Relaxed crystal structures

Zr5NiSb9 (P4/n), relaxed in r2SCAN:
{"group": "P4/n", "origin": 2, "cell": {"a": 8.873, "c": 8.816}, "sites": [["Zr", "2c", 0.25, 0.25, 0.2559], ["Zr", "8g", 0.047, 0.6472, 0.2661], ["Ni", "2a", 0.25, 0.75, 0], ["Sb", "2c", 0.25, 0.25, 0.6088], ["Sb", "8g", 0.023, 0.165, 0.0008], ["Sb", "8g", 0.0513, 0.6517, 0.6166]]}

Zr2Sb (I4/mmm), relaxed in r2SCAN:
{"group": "I4/mmm", "cell": {"a": 4.132, "c": 15.946}, "sites": [["Zr", "4c", 0, 0.5, 0], ["Zr", "4e", 0, 0, 0.1772], ["Sb", "4e", 0, 0, 0.3615]]}

DyZrSb (I4/mmm), relaxed in r2SCAN:
{"group": "I4/mmm", "cell": {"a": 4.269, "c": 16.607}, "sites": [["Dy", "4e", 0, 0, 0.1761], ["Zr", "4c", 0, 0.5, 0], ["Sb", "4e", 0, 0, 0.3664]]}

Zr2CoP (P21/m), relaxed in r2SCAN:
{"group": "P2_1/m", "cell": {"a": 5.243, "b": 3.632, "c": 7.459, "beta": 109.95}, "sites": [["Zr", "2e", 0.205, 0.25, 0.4202], ["Zr", "2e", 0.7247, 0.25, 0.936], ["Co", "2e", 0.1415, 0.25, 0.7887], ["P", "2e", 0.6405, 0.25, 0.2888]]}

ScZrSb (I4/mmm), relaxed in r2SCAN:
{"group": "I4/mmm", "cell": {"a": 4.171, "c": 15.918}, "sites": [["Sc", "4e", 0, 0, 0.1737], ["Zr", "4c", 0, 0.5, 0], ["Sb", "4e", 0, 0, 0.3587]]}
